Relaxed crystal structures

K2UO4 (Pbam), relaxed in r2SCAN:
{"group": "Pbam", "cell": {"a": 6.406, "b": 10.701, "c": 3.543}, "sites": [["U", "2a", 0, 0, 0], ["K", "4h", 0.0566, 0.3212, 0.5], ["O", "4h", 0.189, 0.0492, 0.5], ["O", "4g", 0.3758, 0.3376, 0]]}
